Relaxed crystal structures

LiTiSiAs (P4/nmm), relaxed in r2SCAN:
{"group": "P4/nmm", "origin": 2, "cell": {"a": 3.521, "c": 9.67}, "sites": [["Ti", "2c", 0.25, 0.25, 0.292], ["Li", "2a", 0.75, 0.25, 0], ["Si", "2b", 0.75, 0.25, 0.5], ["As", "2c", 0.25, 0.25, 0.8119]]}

ZrBeSiAs (P4/nmm), relaxed in r2SCAN:
{"group": "P4/nmm", "origin": 2, "cell": {"a": 3.588, "c": 9.734}, "sites": [["Zr", "2c", 0.25, 0.25, 0.2826], ["Be", "2a", 0.75, 0.25, 0], ["Si", "2b", 0.75, 0.25, 0.5], ["As", "2c", 0.25, 0.25, 0.8432]]}

ZrBe2As (P4/nmm), relaxed in r2SCAN:
{"group": "P4/nmm", "origin": 2, "cell": {"a": 3.642, "c": 8.956}, "sites": [["Zr", "2c", 0.25, 0.25, 0.2548], ["Be", "2a", 0.75, 0.25, 0], ["Be", "2b", 0.75, 0.25, 0.5], ["As", "2c", 0.25, 0.25, 0.8054]]}

ScBeSiAs (P4/nmm), relaxed in r2SCAN:
{"group": "P4/nmm", "origin": 2, "cell": {"a": 3.626, "c": 9.543}, "sites": [["Sc", "2c", 0.25, 0.25, 0.278], ["Be", "2a", 0.75, 0.25, 0], ["Si", "2b", 0.75, 0.25, 0.5], ["As", "2c", 0.25, 0.25, 0.8491]]}

LiNbSiAs (P4/nmm), relaxed in r2SCAN:
{"group": "P4/nmm", "origin": 2, "cell": {"a": 3.531, "c": 9.848}, "sites": [["Nb", "2c", 0.25, 0.25, 0.2983], ["Li", "2a", 0.75, 0.25, 0], ["Si", "2b", 0.75, 0.25, 0.5], ["As", "2c", 0.25, 0.25, 0.8133]]}

LiScSiAs (P4/nmm), relaxed in r2SCAN:
{"group": "P4/nmm", "origin": 2, "cell": {"a": 3.616, "c": 10.401}, "sites": [["Sc", "2c", 0.25, 0.25, 0.2769], ["Li", "2a", 0.75, 0.25, 0], ["Si", "2b", 0.75, 0.25, 0.5], ["As", "2c", 0.25, 0.25, 0.8271]]}

LiScSiAs (P4/nmm), relaxed in PBEsol:
{"group": "P4/nmm", "origin": 2, "cell": {"a": 3.604, "c": 10.144}, "sites": [["Sc", "2c", 0.25, 0.25, 0.2763], ["Li", "2a", 0.75, 0.25, 0], ["Si", "2b", 0.75, 0.25, 0.5], ["As", "2c", 0.25, 0.25, 0.8232]]}

Li2BeAs (P4/nmm), relaxed in r2SCAN:
{"group": "P4/nmm", "origin": 2, "cell": {"a": 3.77, "c": 9.367}, "sites": [["Li", "2c", 0.25, 0.25, 0.2136], ["Be", "2a", 0.75, 0.25, 0], ["Li", "2b", 0.75, 0.25, 0.5], ["As", "2c", 0.25, 0.25, 0.8506]]}

Li2CoAs (P4/nmm), relaxed in r2SCAN:
{"group": "P4/nmm", "origin": 2, "cell": {"a": 4.111, "c": 5.898}, "sites": [["Li", "2c", 0.25, 0.25, 0.2331], ["Co", "2a", 0.75, 0.25, 0], ["Li", "2b", 0.75, 0.25, 0.5], ["As", "2c", 0.25, 0.25, 0.7781]]}

LiMoSiAs (P4/nmm), relaxed in r2SCAN:
{"group": "P4/nmm", "origin": 2, "cell": {"a": 3.45, "c": 9.746}, "sites": [["Mo", "2c", 0.25, 0.25, 0.3064], ["Li", "2a", 0.75, 0.25, 0], ["Si", "2b", 0.75, 0.25, 0.5], ["As", "2c", 0.25, 0.25, 0.8095]]}
